Relaxed structures from a DFT study of interstitial O near the interface of amorphous Al2O3 on amorphous InGaZnO4

They can include metastable forms and reference structures, such as a clean host or a free molecule. Learned potentials proposed many of the starting structures, and made any amorphous part.

A periodic cell (Al52Ga20In20O159Zn20, charge -2), relaxed in r2SCAN:
271
Lattice="11 0 0 0 11 0 0 0 25.6374" pbc="T T T"
O 7.625 9.446 0.224
O 0.357 9.887 0.336
Ga 8.329 3.849 0.485
In 2.64 3.927 0.54
Zn 6.933 0.196 0.622
Zn 3.606 0.497 0.661
O 5.787 7.225 0.72
Ga 5.76 5.339 1.102
In 0 6.139 1.148
In 3.646 7.502 1.069
O 1.455 7.679 1.136
In 9.457 9.078 1.072
O 5.942 3.195 1.23
O 9.017 5.396 1.265
O 3.909 5.382 1.356
O 3.167 2.154 1.65
O 3.414 9.77 1.591
O 9.128 2.683 1.698
Zn 0.032 2.877 1.687
O 0.476 0.966 1.817
Zn 1.55 9.565 1.891
O 0.986 4.468 2.188
O 5.871 0.235 2.331
Ga 5.884 2.05 2.599
O 9.746 7.57 2.577
O 8.902 10.538 2.57
O 6.453 5.53 2.91
Zn 8.547 5.854 3.107
O 4.376 7.684 3.098
Ga 10.469 0.268 3.174
Ga 2.918 1.98 3.438
In 4.407 9.855 3.459
Zn 8.908 2.815 3.596
O 0.523 9.708 3.554
O 1.163 6.705 3.735
O 7.22 2.005 3.877
O 4.668 2.637 3.905
Zn 5.065 4.639 3.988
Ga 1.414 4.854 3.966
Ga 10.847 7.967 3.998
O 3.029 0.317 4.15
In 7.522 10.877 4.24
O 9.426 4.48 4.348
Zn 2.982 7.09 4.304
In 6.107 7.286 4.305
O 1.7 2.97 4.351
O 6.154 9.347 4.452
O 10.159 1.411 4.582
O 3.278 5.146 4.567
O 8.009 6.838 5.019
Zn 1.747 10.162 5.049
O 3.085 8.802 5.16
Ga 5.745 2.35 5.534
Zn 0.116 2.923 5.624
O 6.222 4.156 5.571
O 8.866 10.076 5.661
O 10.727 8.066 5.793
O 0.889 4.859 5.875
O 6.615 0.83 6
In 8.316 4.924 6.024
O 5.12 6.776 6.127
In 2.813 3.973 6.343
O 4.141 2.263 6.576
In 9.887 0.508 6.749
Zn 0.337 6.468 6.743
In 8.757 8.206 6.674
O 0.948 10.691 6.73
In 3.971 8.25 6.977
Zn 2.753 0.861 7.111
O 1.49 2.485 7.147
O 9.698 2.638 7.055
Zn 5.657 5.342 7.385
O 9.458 6.217 7.406
O 4.184 10.343 7.373
O 1.831 7.592 7.59
In 6.393 10.78 7.744
O 7.032 8.746 7.799
Ga 0.867 9.192 7.84
O 7.429 4.421 7.854
O 3.985 4.463 8.008
O 8.433 0.385 8.325
In 8.051 2.539 8.546
Ga 4.373 2.679 8.545
O 10.151 8.888 8.453
O 6.032 1.865 8.635
In 0.241 3.045 8.75
O 3.311 1.134 9.107
Zn 8.567 5.494 9.057
O 4.211 8.27 9.101
O 10.942 1.007 9.214
O 5.902 6.082 9.263
O 1.939 9.701 9.337
Ga 3.868 10.155 9.285
Zn 2.234 7.529 9.567
O 9.479 3.808 9.668
In 6.327 8.115 9.677
O 5.694 10.373 9.851
Zn 1.602 0.509 10.004
O 1.645 3.9 10.004
Ga 9.972 7.904 10.043
O 8.302 7.056 10.203
In 9.38 0.161 10.302
Ga 4.676 5.265 10.332
O 0.447 6.878 10.322
O 4.492 3.399 10.385
Zn 6.014 1.3 10.557
O 7.926 1.697 10.599
O 3.165 6.353 10.766
Ga 2.835 3.016 11.189
O 9.695 9.329 11.21
O 2.126 1.394 11.606
In 1.132 5.302 11.597
In 9.145 2.961 11.72
O 3.402 9.38 11.743
Ga 4.213 7.499 11.935
O 5.406 5.914 11.999
Zn 7.495 6.351 11.986
O 5.893 8.456 11.976
O 10.088 0.944 12.206
O 5.196 1.191 12.26
O 0.018 3.518 12.322
O 8.19 4.654 12.424
Zn 5.027 10.298 12.394
O 2.753 4.196 12.584
Ga 0.801 1.274 12.858
Ga 9.765 8.966 13.028
O 8.268 7.805 13.193
Ga 2.261 9.148 13.225
O 0.518 8.308 13.291
Zn 4.33 4.85 13.415
O 3.21 7.395 13.435
O 0.289 5.649 13.5
Ga 5.973 1.994 13.689
O 7.857 2.187 13.684
O 5.903 3.809 13.825
Ga 6.665 8.439 13.828
O 1.473 10.782 13.764
Al 7.704 4.124 14.044
Al 10.95 3.995 14.104
O 6.242 10.2 14.095
O 0.41 2.184 14.4
Al 0.554 7.002 14.519
O 9.441 10.06 14.467
In 9.368 1.183 14.815
O 9.311 3.861 14.902
O 7.401 5.65 14.998
O 3.012 9.261 15.042
O 5.643 7.621 15.209
O 4.065 5.694 15.269
Al 3.556 7.517 15.271
O 5.293 1.433 15.355
O 10.115 7.37 15.439
Al 1.828 10.479 15.529
O 1.891 6.745 15.581
Al 6.183 10.942 15.716
O 2.978 3.33 15.768
O 0.707 4.267 15.765
Al 5.774 5.68 15.816
Al 9.711 9.061 15.947
Al 2.397 5.023 15.989
Al 8.625 6.528 15.994
Al 1.248 2.523 16.096
O 7.848 0.406 16.181
O 2.075 1 16.275
O 8.08 8.286 16.281
O 0.348 9.734 16.269
Al 4.447 2.645 16.441
O 5.613 4.022 16.521
O 10.339 2.012 16.623
Al 9.552 3.697 16.758
O 5.468 9.753 16.796
Al 6.424 8.194 16.948
O 9.169 5.399 17.189
O 3.809 7.674 17.21
O 7.902 3.008 17.349
O 6.497 6.364 17.38
Al 7.925 1.286 17.724
O 2.614 10.184 17.689
O 2.309 5.239 17.765
Al 4.068 9.317 17.792
O 4.176 1.71 17.939
O 1.459 2.636 18.018
Al 6.634 4.157 17.967
Al 0.861 9.642 17.987
Al 2.488 1.05 18.185
Al 2.611 6.879 18.302
O 1.241 7.976 18.427
O 6.526 0.669 18.528
O 10.316 3.672 18.481
O 10.093 9.2 18.519
Al 10.789 1.887 18.636
O 0.7 0.252 18.716
O 6.683 8.514 18.702
O 9.242 0.951 18.798
Al 1.118 4.309 18.772
O 5.338 3.733 19.094
Al 9.404 5.155 19.161
Al 7.182 6.798 19.174
O 7.561 4.894 19.307
O 0.203 5.828 19.311
O 8.938 6.956 19.338
Al 10.634 7.586 19.276
Al 5.405 1.867 19.409
O 4.422 9.283 19.554
Al 9.433 10.425 19.646
Al 6.257 10.081 19.702
O 3.41 6.675 19.865
O 2.714 0.92 20.046
O 0.288 1.974 20.405
O 1.916 4.108 20.399
O 5.946 6.399 20.403
O 7.903 10.246 20.435
O 5.228 0.408 20.533
Al 1.029 0.273 20.609
O 6.527 2.638 20.724
Al 6.156 4.503 20.668
Al 4.793 7.763 20.674
Al 3.643 10.586 20.798
O 9.726 4.728 20.884
O 2.024 9.691 20.855
Al 2.958 5.409 21.026
O 0.016 7.731 21.008
O 10.426 10.476 21.055
O 6.099 8.866 21.415
Al 1.214 2.899 21.534
Al 10.952 5.963 21.46
O 4.395 4.542 21.689
Al 1.651 8.176 21.769
O 1.693 6.233 21.988
O 3.579 8.048 22.018
Al 7.554 9.63 22.041
Al 6.914 1.794 22.149
O 7.303 4.805 22.334
Al 9.076 4.215 22.421
O 1.005 0.553 22.479
O 8.547 2.365 22.559
O 2.668 2.527 22.641
O 0.142 3.668 22.7
O 3.847 10.923 22.696
Al 10.643 10.304 22.819
O 6.887 0.107 22.873
Al 4.18 3.383 22.994
O 9.881 5.999 22.979
O 9.038 9.138 22.951
O 5.694 2.471 23.248
Al 2.477 0.856 23.287
O 0.779 8.911 23.302
Al 4.191 7.845 23.623
Al 6.682 5.71 23.7
Al 9.349 7.501 23.696
Al 5.31 10.789 23.67
O 5.12 6.408 23.754
Al 8.974 1.868 24.178
O 7.666 7.147 24.183
O 5.396 9.097 24.225
O 10.134 0.539 24.335
Al 0.2 3.903 24.399
O 9.418 3.635 24.564
O 4.129 3.477 24.773
O 2.872 8.027 24.762
O 2.202 0.463 24.953
Al 1.09 8.406 25.017
Al 5.777 2.618 25.089
O 5.221 0.763 25.193
O 6.782 4.642 25.195
O 1.097 5.151 25.214
O 10.31 7.669 25.214
Al 6.609 8.187 25.166
O 7.559 1.877 25.257
O 0.736 2.566 25.442
Al 0.549 0.712 25.585

A periodic cell (Al52Ga20In20O159Zn20, charge -1, net moment 1 μB), relaxed in r2SCAN:
271
Lattice="11 0 0 0 11 0 0 0 25.6374" pbc="T T T"
O 7.617 9.487 0.258
O 0.344 9.911 0.316
Ga 8.332 3.825 0.434
In 2.622 3.939 0.519
Zn 6.949 0.241 0.68
Zn 3.589 0.517 0.7
O 5.767 7.207 0.713
Ga 5.735 5.312 1.128
In 3.633 7.51 1.083
O 1.449 7.702 1.142
In 9.456 9.095 1.089
O 5.879 3.201 1.214
O 9.027 5.376 1.212
In 0.005 6.147 1.159
O 3.881 5.389 1.341
O 3.126 2.182 1.646
O 3.406 9.778 1.595
O 9.117 2.678 1.668
Zn 0.02 2.892 1.683
O 0.454 0.979 1.806
Zn 1.538 9.598 1.887
O 0.982 4.474 2.176
O 5.848 0.259 2.346
Ga 5.861 2.078 2.602
O 9.723 7.563 2.566
O 8.881 10.566 2.559
O 6.445 5.527 2.91
Zn 8.53 5.841 3.062
O 4.372 7.687 3.1
Ga 10.451 0.287 3.171
Ga 2.897 2.001 3.44
O 0.492 9.714 3.536
In 4.386 9.864 3.475
Zn 8.898 2.828 3.574
O 1.141 6.708 3.712
O 7.209 2.03 3.863
O 4.646 2.654 3.906
Zn 5.049 4.659 4.011
Ga 1.394 4.86 3.964
Ga 10.826 7.967 3.99
O 2.995 0.328 4.134
In 7.503 10.898 4.236
O 1.673 2.981 4.347
O 9.411 4.499 4.316
Zn 2.962 7.097 4.291
In 6.105 7.3 4.305
O 6.141 9.361 4.451
O 10.141 1.429 4.574
O 3.256 5.158 4.566
O 8.004 6.854 5.013
Zn 1.716 10.166 5.037
O 3.063 8.811 5.142
Ga 5.727 2.365 5.535
Zn 0.109 2.928 5.63
O 6.211 4.168 5.571
O 8.854 10.088 5.648
O 10.723 8.081 5.781
O 0.871 4.872 5.871
O 6.6 0.845 5.985
In 8.315 4.94 6.005
O 5.108 6.779 6.115
In 2.796 3.999 6.353
O 4.12 2.281 6.567
In 9.877 0.515 6.74
Zn 0.33 6.484 6.739
In 8.753 8.217 6.663
O 0.94 10.704 6.725
In 3.955 8.253 6.958
Zn 2.737 0.875 7.095
O 9.695 2.643 7.052
O 1.482 2.504 7.152
O 4.179 10.349 7.343
Zn 5.656 5.347 7.375
O 9.454 6.229 7.394
O 1.823 7.603 7.584
In 6.389 10.783 7.722
O 7.433 4.428 7.835
O 7.028 8.753 7.787
Ga 0.865 9.206 7.839
O 3.98 4.477 8.014
O 8.425 0.389 8.316
O 10.15 8.89 8.447
In 8.048 2.548 8.531
Ga 4.361 2.685 8.533
O 6.026 1.874 8.598
In 0.236 3.052 8.758
Zn 8.562 5.501 9.04
O 3.305 1.137 9.091
O 4.205 8.274 9.078
O 10.939 1.013 9.216
Ga 3.86 10.162 9.245
O 5.909 6.08 9.256
O 1.94 9.71 9.331
Zn 2.237 7.528 9.559
O 9.471 3.818 9.668
In 6.32 8.114 9.655
O 5.675 10.377 9.839
Zn 1.603 0.52 10
O 1.642 3.897 10.021
Ga 9.979 7.899 10.031
O 8.307 7.056 10.197
In 9.373 0.163 10.29
Ga 4.676 5.258 10.313
O 0.456 6.883 10.337
O 4.493 3.394 10.377
Zn 6.007 1.307 10.506
O 7.917 1.705 10.585
O 3.173 6.348 10.752
Ga 2.843 3.017 11.199
O 9.714 9.331 11.196
O 2.124 1.396 11.611
In 1.133 5.297 11.61
In 9.135 2.966 11.709
O 3.394 9.344 11.746
Ga 4.217 7.481 11.922
O 5.894 8.441 11.932
O 5.418 5.892 11.992
Zn 7.506 6.34 11.964
O 10.071 0.946 12.198
O 5.171 1.202 12.2
O 0.004 3.517 12.333
Zn 5.024 10.297 12.319
O 8.177 4.646 12.456
O 2.77 4.203 12.591
Ga 0.784 1.263 12.845
Ga 9.769 8.958 13.002
O 8.275 7.798 13.184
Ga 2.253 9.107 13.212
O 0.508 8.278 13.327
Zn 4.343 4.887 13.422
O 3.234 7.345 13.437
O 0.288 5.629 13.525
Ga 5.988 2.006 13.59
O 7.856 2.184 13.651
O 1.44 10.749 13.733
Ga 6.655 8.432 13.773
O 5.885 3.804 13.936
O 6.257 10.205 14.018
Al 10.928 3.981 14.116
Al 7.701 4.121 14.073
O 0.386 2.17 14.396
O 9.459 10.059 14.447
Al 0.55 6.971 14.554
In 9.349 1.178 14.811
O 9.293 3.794 14.947
O 2.997 9.237 15.018
O 7.407 5.623 15.056
O 5.32 1.444 15.247
O 5.651 7.655 15.176
O 4.11 5.685 15.328
Al 3.598 7.512 15.261
O 10.115 7.314 15.493
Al 1.792 10.438 15.484
O 1.919 6.736 15.593
Al 6.17 10.943 15.624
O 2.971 3.327 15.687
O 0.702 4.258 15.786
Al 5.807 5.666 15.91
Al 9.727 9.034 15.893
Al 2.407 5.016 15.985
Al 1.234 2.514 16.064
Al 8.594 6.518 16.082
O 7.814 0.379 16.188
O 2.005 0.962 16.229
Al 4.48 2.673 16.27
O 8.115 8.324 16.292
O 0.339 9.704 16.294
O 10.359 1.973 16.65
O 5.59 4.04 16.73
O 5.463 9.787 16.746
Al 9.534 3.63 16.798
Al 6.449 8.269 16.908
O 9.144 5.325 17.229
O 3.859 7.697 17.238
O 6.547 6.503 17.344
O 7.908 2.863 17.439
O 2.634 10.152 17.65
O 4.168 1.644 17.653
Al 7.874 1.135 17.788
O 2.353 5.224 17.774
Al 4.117 9.346 17.805
Al 2.497 1.005 18.045
O 1.489 2.618 17.995
Al 0.891 9.612 18.002
Al 6.632 3.85 18.148
Al 2.658 6.877 18.286
O 10.314 3.616 18.529
O 1.282 7.951 18.452
O 6.431 0.527 18.591
Al 10.819 1.842 18.614
O 10.158 9.182 18.595
O 6.702 8.564 18.7
O 0.813 0.235 18.781
O 9.265 0.861 18.811
Al 1.13 4.297 18.755
Al 7.175 6.818 19.096
Al 9.388 5.139 19.161
Al 4.977 1.525 19.272
O 5.396 3.265 19.29
O 7.454 4.925 19.276
O 0.189 5.792 19.292
O 8.935 6.942 19.307
Al 10.658 7.546 19.279
O 4.504 9.421 19.607
Al 9.453 10.358 19.701
O 3.242 0.949 19.809
Al 6.342 10.032 19.777
O 3.46 6.719 19.868
O 0.437 1.947 20.395
O 1.962 4.134 20.379
O 5.981 6.474 20.416
O 7.95 10.225 20.527
Al 0.971 0.24 20.68
Al 4.809 7.805 20.707
O 5.509 0.57 20.816
O 6.805 2.973 20.781
Al 6.267 4.712 20.89
O 9.661 4.761 20.908
O 2.089 9.809 20.865
Al 3.753 10.604 20.9
Al 2.978 5.448 21.022
O 0.047 7.726 21.005
O 10.428 10.463 21.115
O 6.108 8.898 21.447
Al 1.257 2.955 21.531
Al 10.946 5.957 21.523
O 4.441 4.591 21.675
Al 1.658 8.22 21.778
Al 6.732 1.633 21.946
O 1.719 6.255 21.989
O 3.58 8.125 22.021
Al 7.572 9.615 22.138
Al 9.024 4.162 22.437
O 7.319 4.922 22.417
O 1.018 0.558 22.509
O 8.425 2.307 22.462
O 2.698 2.521 22.581
O 0.169 3.719 22.659
O 3.865 10.942 22.737
Al 10.63 10.307 22.889
O 6.931 0.07 22.988
Al 4.195 3.395 22.959
O 9.902 6.014 23.024
O 9.065 9.12 22.997
O 5.652 2.404 23.175
Al 2.485 0.883 23.321
O 0.8 8.929 23.305
Al 4.181 7.872 23.641
O 5.103 6.431 23.703
Al 9.349 7.493 23.749
Al 5.328 10.807 23.742
Al 6.673 5.772 23.798
Al 8.858 1.811 24.078
O 7.66 7.195 24.246
O 10.089 0.541 24.301
O 5.381 9.107 24.265
O 9.357 3.613 24.43
Al 0.152 3.92 24.372
O 4.122 3.493 24.73
O 2.861 8.031 24.767
O 2.19 0.505 24.976
Al 1.089 8.416 25.031
Al 5.751 2.614 25.062
O 5.204 0.788 25.231
O 6.766 4.648 25.208
O 1.069 5.152 25.199
O 10.319 7.686 25.239
Al 6.6 8.231 25.23
O 7.529 1.911 25.256
O 0.673 2.579 25.41
Al 0.516 0.739 25.581

A periodic cell (Al52Ga20In20O159Zn20, charge -1, net moment 1 μB), relaxed in r2SCAN:
271
Lattice="11 0 0 0 11 0 0 0 25.6374" pbc="T T T"
O 7.599 9.496 0.209
Ga 8.373 3.773 0.255
O 0.286 9.909 0.253
In 2.638 3.946 0.427
Zn 3.553 0.534 0.615
O 5.729 7.254 0.632
Zn 6.855 0.21 0.654
In 3.606 7.535 1.042
Ga 5.736 5.346 1.053
O 8.967 5.354 1.131
O 1.42 7.707 1.11
In 9.414 9.082 1.064
O 5.849 3.235 1.174
O 3.876 5.404 1.242
In 10.963 6.135 1.151
O 3.08 2.208 1.599
O 9.106 2.685 1.593
Zn 0.018 2.893 1.607
O 3.358 9.826 1.575
O 0.409 0.966 1.731
Zn 1.483 9.638 1.838
O 0.936 4.476 2.183
O 5.822 0.285 2.352
O 8.824 10.573 2.506
Ga 5.837 2.12 2.565
O 9.666 7.552 2.553
O 6.395 5.574 2.859
Zn 8.467 5.818 2.977
Ga 10.395 0.303 3.097
O 4.304 7.704 3.072
Ga 2.853 2.029 3.401
Zn 8.872 2.882 3.483
O 0.435 9.73 3.509
In 4.293 9.886 3.466
O 1.072 6.725 3.717
O 7.188 2.075 3.822
O 4.609 2.674 3.873
Zn 5.005 4.684 3.963
Ga 1.352 4.876 3.963
Ga 10.756 7.989 3.983
O 2.915 0.361 4.12
In 7.401 10.914 4.141
O 9.354 4.539 4.283
Zn 2.892 7.126 4.266
In 6.033 7.32 4.293
O 1.661 3.005 4.367
O 6.042 9.384 4.449
O 10.124 1.465 4.502
O 3.222 5.189 4.552
O 7.923 6.881 5.016
Zn 1.633 10.206 5.046
O 2.979 8.838 5.133
Ga 5.701 2.408 5.505
O 6.17 4.214 5.531
O 8.766 10.065 5.521
Zn 0.113 2.962 5.654
O 10.648 8.115 5.786
O 6.574 0.88 5.943
O 0.855 4.906 5.888
In 8.27 4.97 5.982
O 5.059 6.825 6.13
In 2.791 4.026 6.363
In 9.774 0.553 6.515
O 4.131 2.309 6.589
In 8.661 8.226 6.609
Zn 0.283 6.523 6.743
O 0.831 10.737 6.739
In 3.875 8.291 6.948
O 9.704 2.641 7.035
Zn 2.719 0.927 7.127
O 1.475 2.522 7.18
O 4.132 10.394 7.326
Zn 5.636 5.392 7.384
O 9.4 6.287 7.403
O 1.733 7.675 7.623
In 6.347 10.818 7.681
O 7.411 4.433 7.814
O 7.031 8.802 7.813
Ga 0.799 9.285 7.914
O 3.983 4.498 8.016
O 8.422 0.418 8.165
In 8.068 2.555 8.543
Ga 4.393 2.713 8.566
O 6.056 1.878 8.667
O 10.108 9.043 8.657
In 0.224 3.044 8.809
O 3.31 1.166 9.129
Zn 8.53 5.514 9.051
O 4.187 8.318 9.056
Ga 3.864 10.211 9.237
O 5.916 6.108 9.275
O 1.943 9.756 9.361
O 10.931 1.095 9.518
Zn 2.245 7.581 9.588
O 9.422 3.803 9.669
In 6.299 8.142 9.678
O 5.691 10.383 9.809
O 1.661 3.908 10.016
In 9.339 10.923 10.023
Zn 1.627 0.508 10.127
Ga 9.977 7.91 10.186
O 8.31 7.065 10.254
O 4.506 3.421 10.389
Ga 4.69 5.283 10.358
O 0.477 6.922 10.398
Zn 6.089 1.246 10.58
O 8.043 1.503 10.605
O 3.204 6.407 10.768
Ga 2.844 3.011 11.2
O 9.743 9.377 11.35
In 1.165 5.319 11.626
O 2.132 1.408 11.703
In 9.17 2.816 11.781
O 3.396 9.36 11.825
O 5.439 5.925 12.026
Zn 7.538 6.281 12.016
Ga 4.232 7.508 11.98
O 5.902 8.492 11.987
O 5.198 1.21 12.259
O 10.943 3.653 12.285
O 8.101 4.518 12.408
O 2.813 4.243 12.539
Zn 5.001 10.318 12.461
O 10.068 1.034 12.816
Ga 0.891 1.259 13.052
O 8.309 7.76 13.245
Ga 9.787 8.982 13.177
Ga 2.277 9.097 13.305
Zn 4.332 4.893 13.434
O 0.528 8.281 13.431
O 3.242 7.331 13.492
O 0.527 5.624 13.649
Ga 5.902 2.018 13.723
O 7.755 2.164 13.784
Ga 6.703 8.454 13.805
O 1.537 10.743 13.879
O 5.851 3.834 14.025
Al 0.054 3.988 14.09
Al 7.737 4.038 14.07
O 6.293 10.216 14.112
O 0.996 2.508 14.34
Al 0.625 6.991 14.67
O 9.474 9.925 14.707
In 9.237 1.048 14.895
O 9.422 3.778 14.853
O 7.469 5.563 15.034
O 3.131 9.227 15.07
O 5.723 7.566 15.191
O 4.111 5.683 15.34
Al 3.646 7.499 15.315
O 5.29 1.435 15.403
Al 1.964 10.435 15.61
O 1.976 6.775 15.734
O 10.214 7.238 15.674
O 3.059 3.397 15.831
Al 5.818 5.65 15.803
Al 6.211 10.946 15.755
Al 1.401 2.516 16.084
O 0.664 4.272 16.067
Al 2.438 5.046 16.085
Al 8.644 6.478 16.05
Al 9.835 8.969 16.209
O 2.235 0.983 16.305
O 0.526 9.637 16.349
O 7.801 0.369 16.373
Al 4.567 2.748 16.433
O 8.161 8.214 16.365
O 10.551 1.88 16.488
Al 9.776 3.555 16.685
O 5.504 9.673 16.723
O 5.724 4.079 16.776
Al 6.485 8.172 16.912
O 8.058 2.814 17.23
O 8.916 5.141 17.204
O 3.959 7.643 17.301
O 6.621 6.352 17.354
Al 7.258 4.321 17.628
O 2.77 10.149 17.698
O 4.223 1.95 17.948
O 2.509 5.199 17.86
Al 4.227 9.292 17.855
Al 1.046 9.559 18.048
Al 2.612 1.025 18.139
Al 7.789 1.243 18.05
O 1.53 2.568 18.058
Al 2.75 6.853 18.354
O 10.17 9.04 18.412
O 6.247 0.377 18.546
O 10.301 3.493 18.503
Al 10.868 1.762 18.59
Al 1.148 4.28 18.649
O 1.378 7.92 18.553
O 9.378 0.701 18.661
O 6.682 8.463 18.695
O 0.883 0.18 18.799
O 0.105 5.712 18.909
Al 7.191 6.77 19.132
Al 9.431 5.013 19.239
Al 10.692 7.403 19.231
O 7.433 4.771 19.336
O 8.933 6.829 19.32
Al 5.022 1.455 19.475
Al 9.483 10.222 19.58
O 4.528 9.314 19.656
Al 6.346 9.952 19.777
O 3.319 0.813 19.907
O 7.721 1.973 19.867
O 3.453 6.717 19.978
O 0.439 1.903 20.417
O 5.728 2.91 20.389
O 1.885 4.228 20.353
O 5.939 6.411 20.356
O 7.997 10.073 20.429
Al 0.946 0.191 20.68
Al 6.116 4.674 20.782
Al 4.838 7.762 20.754
O 1.998 9.722 20.811
O 5.646 0.365 20.914
O 9.741 4.692 20.968
O 0.095 7.482 20.956
O 10.424 10.338 21.03
Al 3.688 10.372 20.968
Al 2.939 5.457 21.101
Al 6.798 1.782 21.477
Al 1.272 2.984 21.47
O 6.192 8.784 21.472
O 4.376 4.605 21.721
Al 0.036 5.789 21.781
Al 1.631 8.157 21.75
O 3.599 8.329 21.979
Al 7.632 9.569 22.087
O 1.805 6.301 22.151
O 7.155 4.847 22.306
O 8.301 2.394 22.377
O 0.971 0.449 22.499
O 2.682 2.425 22.47
Al 8.874 4.19 22.469
O 0.447 3.982 22.635
O 3.838 10.928 22.728
Al 4.205 3.236 22.833
Al 10.607 10.207 22.83
O 9.093 9.041 22.941
O 5.638 2.16 23.013
O 9.807 6.007 23.044
O 7.229 0.074 23.056
Al 2.438 0.831 23.279
O 0.768 8.846 23.264
Al 5.429 0.08 23.563
O 5.069 6.615 23.59
Al 4.187 8.095 23.611
Al 6.564 5.801 23.696
Al 8.455 1.325 23.779
Al 9.297 7.471 23.77
O 9.969 0.444 24.167
O 7.599 7.184 24.191
O 5.427 9.297 24.175
O 9.333 3.79 24.269
Al 0.104 3.946 24.33
O 4.135 3.437 24.599
O 2.865 8.152 24.754
O 2.121 0.524 24.941
Al 5.762 2.662 25.032
Al 1.064 8.413 25.006
O 6.676 4.629 25.082
Al 6.551 8.286 25.127
O 5.208 0.847 25.203
O 7.516 1.943 25.171
O 1.051 5.135 25.214
O 10.283 7.668 25.239
O 0.564 2.558 25.314
Al 0.411 0.735 25.48
